Relaxed surfaces of HfTi5Cr6Ge6 (Amm2)

Miller indices refer to the conventional cell with roughly a = 7.2 Å, b = 11.5 Å, c = 6.7 Å. A slab's termination, or an adsorbate's site, needn't be the most stable one. Unless it was free, the lattice is the bulk crystal's, which may come from another functional.

A (101) slab (30 Cr, 30 Ge, 5 Hf and 25 Ti atoms, net moment 64 μB), relaxed in r2SCAN with the first 26 atoms held:
90
Lattice="9.7932 0 0 0 11.5358 0 0 0 26.0606" pbc="T T F"
Ge 1.686 1.949 11.199
Ge 6.625 3.819 11.238
Ge 6.625 7.717 11.238
Ge 1.686 9.586 11.199
Ge 7.967 0 12.392
Cr 0.496 5.768 12.382
Cr 5.539 0 12.517
Ge 2.942 5.768 12.531
Hf 2.616 0 12.883
Ti 7.526 5.768 12.869
Cr 4.883 4.331 13.035
Cr 4.883 7.205 13.035
Cr 0.031 1.437 13.076
Cr 0.031 10.099 13.076
Ti 6.996 2.357 13.442
Ti 6.996 9.178 13.442
Ti 2.087 3.382 13.456
Ti 2.087 8.154 13.456
Ge 9.222 3.819 13.64
Ge 9.222 7.717 13.64
Ge 4.368 1.949 13.679
Ge 4.368 9.586 13.679
Cr 8.032 0 14.822
Ge 5.709 5.768 14.833
Ge 0.685 0 14.972
Cr 3.282 5.768 14.958
Ge 2.813 0 7.298
Ge 7.681 5.768 7.327
Cr 5.245 5.768 7.617
Cr 0.384 0 7.693
Hf 7.12 0 8.134
Cr 9.553 4.32 8.143
Cr 9.553 7.216 8.143
Cr 4.638 1.437 8.225
Ti 2.288 5.768 8.244
Cr 4.638 10.099 8.225
Ti 1.791 2.311 8.634
Ge 3.974 3.797 8.627
Ge 3.974 7.738 8.627
Ti 1.791 9.225 8.634
Ge 8.913 1.969 8.673
Ti 6.671 3.447 8.661
Ti 6.671 8.088 8.661
Ge 8.913 9.566 8.673
Cr 2.668 0 9.856
Cr 7.66 5.768 9.907
Ge 0.323 5.768 10.022
Ge 5.127 0 10.158
Ti 9.76 0 10.432
Hf 4.832 5.768 10.444
Cr 7.135 1.421 10.527
Cr 7.135 10.115 10.527
Cr 2.267 4.35 10.574
Cr 2.267 7.186 10.574
Ti 4.333 2.413 11.011
Ti 9.241 3.376 10.995
Ti 9.241 8.16 10.995
Ti 4.333 9.122 11.011
Ti 5.163 0 15.366
Hf 0.288 5.768 15.355
Cr 2.669 1.408 15.601
Cr 7.575 4.342 15.596
Cr 7.575 7.193 15.596
Cr 2.669 10.128 15.601
Ti 4.711 3.436 15.838
Ti 4.711 8.1 15.838
Ti 9.579 2.366 15.857
Ti 9.579 9.169 15.857
Ge 6.93 1.923 16.008
Ge 2.073 3.83 16.043
Ge 2.073 7.706 16.043
Ge 6.93 9.613 16.008
Cr 5.683 5.768 17.308
Cr 0.847 0 17.423
Ti 2.957 5.768 17.629
Ge 3.276 0 17.662
Hf 7.807 0 17.742
Ge 8.139 5.768 17.661
Cr 5.187 1.515 17.816
Cr 5.187 10.021 17.816
Cr 0.314 4.28 17.853
Cr 0.314 7.256 17.853
Ti 7.23 3.314 18.136
Ti 7.23 8.222 18.136
Ti 2.347 2.441 18.162
Ti 2.347 9.094 18.162
Ge 4.569 3.845 18.549
Ge 4.569 7.691 18.549
Ge 9.506 1.968 18.6
Ge 9.506 9.568 18.6

A (231) slab (30 Cr, 30 Ge, 5 Hf and 25 Ti atoms, net moment 64.6 μB), relaxed in r2SCAN with the first 26 atoms held:
90
Lattice="9.7989 0 0 -0.0114 11.5213 0 0 0 26.0741" pbc="T T F"
Cr 3.177 0.012 11.186
Ge 5.671 5.832 11.177
Cr 8.115 5.772 11.227
Ge 0.701 11.429 11.247
Ge 6.966 1.925 12.385
Ge 2.104 7.686 12.424
Ge 6.927 9.633 12.419
Ge 2.076 3.872 12.458
Ti 4.323 2.392 12.637
Ti 9.222 3.388 12.636
Hf 9.21 8.135 12.644
Ti 4.306 9.179 12.648
Cr 1.485 1.449 13.012
Cr 6.326 4.327 12.97
Cr 6.423 7.21 13.053
Cr 1.567 10.088 13.105
Ti 8.68 0.011 13.225
Ti 3.798 5.773 13.2
Ge 3.415 0.074 13.62
Cr 0.91 5.775 13.629
Cr 5.859 0.014 13.67
Ge 8.244 5.671 13.689
Ge 4.699 7.688 14.827
Ge 9.647 1.928 14.867
Ge 4.672 3.875 14.861
Ge 9.608 9.635 14.901
Ge 1.823 1.933 7.445
Ge 6.716 3.828 7.519
Ge 6.749 7.712 7.484
Ge 1.753 9.637 7.483
Hf 4.033 8.239 7.844
Ti 8.979 2.465 7.944
Ti 8.948 9.107 7.921
Ti 4.059 3.294 7.952
Cr 6.102 1.499 8.243
Cr 1.145 4.303 8.179
Cr 1.192 7.251 8.218
Cr 6.137 10.062 8.272
Ti 3.447 0.018 8.442
Ge 8.065 0.043 8.426
Ti 8.308 5.762 8.417
Ge 3.122 5.716 8.504
Cr 5.589 5.77 8.712
Cr 0.701 0.013 8.758
Ge 9.236 3.897 10.044
Ge 9.251 7.66 9.998
Ge 4.414 1.899 10.065
Ge 4.358 9.641 10.066
Hf 1.709 2.345 10.22
Ti 6.61 3.439 10.239
Ti 6.603 8.142 10.226
Ti 1.717 9.158 10.227
Cr 8.57 10.106 10.447
Cr 8.655 1.426 10.505
Cr 3.729 7.188 10.501
Cr 3.801 4.356 10.554
Ti 6.158 0.006 10.716
Ti 1.244 5.773 10.734
Hf 6.974 2.413 15.093
Ti 2.071 3.371 15.093
Ti 2.074 8.175 15.087
Ti 6.966 9.12 15.076
Cr 9.053 7.186 15.532
Cr 4.091 10.12 15.47
Ti 1.575 0.028 15.632
Cr 4.181 1.43 15.56
Cr 9.111 4.348 15.604
Ti 6.444 5.775 15.658
Ge 1.257 5.791 15.986
Ge 6.101 11.456 16.044
Cr 8.595 0.02 16.228
Cr 3.706 5.767 16.21
Ge 2.423 1.964 17.411
Ti 9.524 2.328 17.429
Ti 4.623 3.463 17.433
Ge 7.345 7.713 17.424
Ge 2.358 9.624 17.412
Ge 7.329 3.835 17.483
Hf 4.614 8.121 17.51
Ti 9.511 9.233 17.457
Ti 4.123 11.509 17.846
Cr 6.627 1.45 17.911
Cr 1.725 4.322 17.881
Ti 9.064 5.781 17.854
Cr 1.725 7.229 17.902
Cr 6.695 10.082 17.967
Cr 1.128 0.049 18.398
Cr 6.019 5.761 18.412
Ge 8.518 0.054 18.799
Ge 3.569 5.745 18.799

A (111) slab (18 Cr, 18 Ge, 3 Hf and 15 Ti atoms, net moment 39.9 μB), relaxed in r2SCAN with the first 18 atoms held:
54
Lattice="6.6574 0 0 -3.3203 9.2132 0 0 0 27.7737" pbc="T T F"
Cr 1.661 3.39 11.996
Ti 1.94 0.518 12.753
Ge -0.033 7.392 12.752
Ti -0.616 4.815 13.14
Ge 3.285 4.854 13.092
Cr 4.154 2.586 13.206
Cr -2.506 7.14 13.161
Ge 0.008 2.247 13.517
Hf 1.959 9.098 13.544
Cr 1.661 6.242 14.281
Ge 3.288 1.029 15.036
Ti 1.957 3.343 14.977
Cr 4.154 5.236 15.329
Cr 0.814 0.685 15.371
Ti -0.582 7.62 15.389
Ge 3.379 7.557 15.467
Ge 0.008 5.007 15.728
Ti 5.269 2.701 15.778
Cr -1.749 7.107 7.588
Ge -0.001 1.849 8.168
Ge 0.085 8.569 8.301
Ti -1.37 4.146 8.462
Cr 4.226 1.677 8.719
Cr 0.765 6.211 8.745
Ti 2.684 8.498 8.822
Ge 3.255 5.857 8.939
Hf 1.932 3.481 9.111
Cr 1.649 0.573 9.648
Ti -1.367 6.975 10.433
Ge -0.032 4.635 10.596
Cr 0.833 8.771 10.736
Cr 4.126 4.242 10.829
Ti -0.588 2.017 10.918
Ge 3.34 1.887 11
Ti 1.967 6.307 11.296
Ge 3.365 8.64 11.274
Cr 1.683 9.034 16.512
Ge 3.303 3.759 17.215
Ti 1.984 6.122 17.239
Ti 2.707 1.195 17.623
Ge -0.02 1.304 17.586
Cr 0.829 3.611 17.733
Cr -2.518 8.215 17.706
Ge 0.016 7.826 17.953
Hf -1.413 5.466 18.082
Cr 4.95 2.605 18.819
Ti 1.951 8.924 19.349
Ti 2.707 3.964 19.714
Ge 3.329 6.643 19.683
Cr 0.892 1.65 19.846
Cr 0.839 6.239 19.785
Ge -0.071 3.956 20.116
Ti -1.355 8.394 20.059
Ge 3.375 1.34 20.301

A (120) slab (18 Cr, 18 Ge, 3 Hf and 15 Ti atoms, net moment 40.3 μB), relaxed in r2SCAN with the first 18 atoms held:
54
Lattice="6.649 0 0 -3.3245 9.2177 0 0 0 27.849" pbc="T T F"
Ti 4.702 0.506 12.025
Ge -0.008 7.403 11.999
Cr 2.495 2.479 12.39
Ti 0.578 4.804 12.413
Ge 3.254 4.804 12.413
Cr 2.495 7.128 12.436
Ge -0.008 2.204 12.827
Ti -1.947 9.101 12.801
Cr -1.656 6.128 13.475
Ge 3.317 1.035 14.285
Ti 4.684 3.329 14.252
Cr 5.819 0.668 14.648
Cr 2.495 5.33 14.678
Hf 0.598 7.608 14.663
Ge 3.443 7.608 14.663
Ge -0.008 4.963 15.04
Ti 1.359 2.669 15.073
Cr -1.656 9.088 15.85
Ge -0.066 1.865 7.428
Ti 1.323 4.053 7.744
Ge 0.062 8.417 7.676
Cr 2.449 1.543 7.911
Cr -0.858 6.179 8.038
Ti -2.676 8.46 8.086
Ge 3.279 5.821 8.167
Ti 4.726 3.552 8.445
Cr 5.017 0.542 8.929
Ti 1.384 6.966 9.722
Ge -0.004 4.675 9.861
Cr -0.83 8.831 10.044
Cr 2.521 4.265 10.136
Ge 3.418 1.944 10.171
Hf 0.604 2.008 10.167
Ti -2.015 6.283 10.578
Ge 3.302 8.602 10.571
Cr 4.975 3.456 11.342
Ge 3.311 3.775 16.49
Ti -1.969 6.11 16.517
Ti 3.901 1.195 16.9
Ge -0.046 1.269 16.867
Cr 2.519 8.136 16.928
Cr -0.823 3.605 17.038
Ge 0.002 7.802 17.274
Ti 1.365 5.443 17.35
Cr 1.658 2.568 18.081
Ti -1.921 8.938 18.608
Ge 3.383 6.675 18.87
Cr 5.732 1.55 19.136
Hf 3.916 3.947 19.089
Cr -0.796 6.237 19.083
Ti 1.323 8.321 19.393
Ge 0.013 3.875 19.453
Ge 3.235 1.282 19.626
Cr 1.67 5.525 20.248

A (110) slab (24 Cr, 24 Ge, 4 Hf and 20 Ti atoms, net moment 49.4 μB), relaxed in r2SCAN:
72
Lattice="6.649 0 0 0 13.5931 0 0 0 27.0345" pbc="T T F"
Cr 1.802 1.223 7.624
Ti 1.339 4.003 8.041
Ti 4.647 10.816 8.111
Cr 2.393 6.53 8.317
Cr 5.746 13.346 8.329
Ge 6.565 6.16 8.438
Ge 3.265 12.96 8.414
Ge 6.432 2.072 8.668
Ge 3.435 8.71 8.772
Hf 0.578 8.708 9.036
Ti 3.887 1.941 9.137
Ge 3.44 4.52 9.399
Ge 0.111 11.319 9.431
Cr 5.884 4.18 9.791
Cr 2.581 10.905 9.751
Ti 1.337 13.57 10.187
Cr 1.648 2.796 10.332
Ti 4.711 6.752 10.25
Cr 4.983 9.689 10.524
Ti 1.381 5.772 10.8
Ti 4.666 12.536 10.793
Cr 5.816 1.589 11.097
Cr 2.507 8.352 11.084
Ge 3.304 1.172 11.528
Ge 0.016 8.015 11.548
Ge 0.107 3.695 12.048
Hf 3.924 3.796 12.009
Ti 0.576 10.597 11.998
Ge 3.247 10.461 12.07
Ge 3.334 6.432 12.52
Ge 6.644 13.207 12.457
Cr 5.834 5.9 12.629
Cr 2.489 12.706 12.687
Ti 1.397 1.758 13.282
Ti 4.73 8.566 13.255
Cr 4.995 11.498 13.424
Cr 1.671 4.807 13.611
Ti 4.722 0.953 13.752
Ti 1.406 7.738 13.78
Cr 5.813 3.599 14.347
Cr 2.51 10.405 14.405
Ge 0.009 9.873 14.514
Ge 3.319 3.098 14.577
Ti 3.901 5.707 15.037
Ge 6.571 5.843 14.964
Hf 0.599 12.509 15.026
Ge 3.432 12.61 14.986
Ge 6.629 1.539 15.506
Ge 3.341 8.29 15.487
Cr 2.492 1.122 15.938
Cr 5.832 7.953 15.951
Ti 1.341 3.769 16.242
Ti 4.705 10.533 16.235
Cr 1.659 6.616 16.51
Cr 4.973 13.508 16.702
Ti 4.662 2.735 16.847
Ti 1.387 9.553 16.784
Cr 2.559 12.125 17.243
Cr 5.906 5.4 17.284
Ge 3.436 4.985 17.604
Ge 0.115 11.785 17.635
Ti 0.563 0.77 17.897
Hf 3.903 7.596 17.998
Ge 0.11 7.595 18.262
Ge 3.107 0.639 18.366
Ge 6.589 3.345 18.621
Ge 3.24 10.145 18.597
Cr 2.422 2.959 18.705
Cr 5.717 9.775 18.718
Ti 1.322 5.489 18.923
Ti 4.664 12.301 18.994
Cr 5.126 1.489 19.41
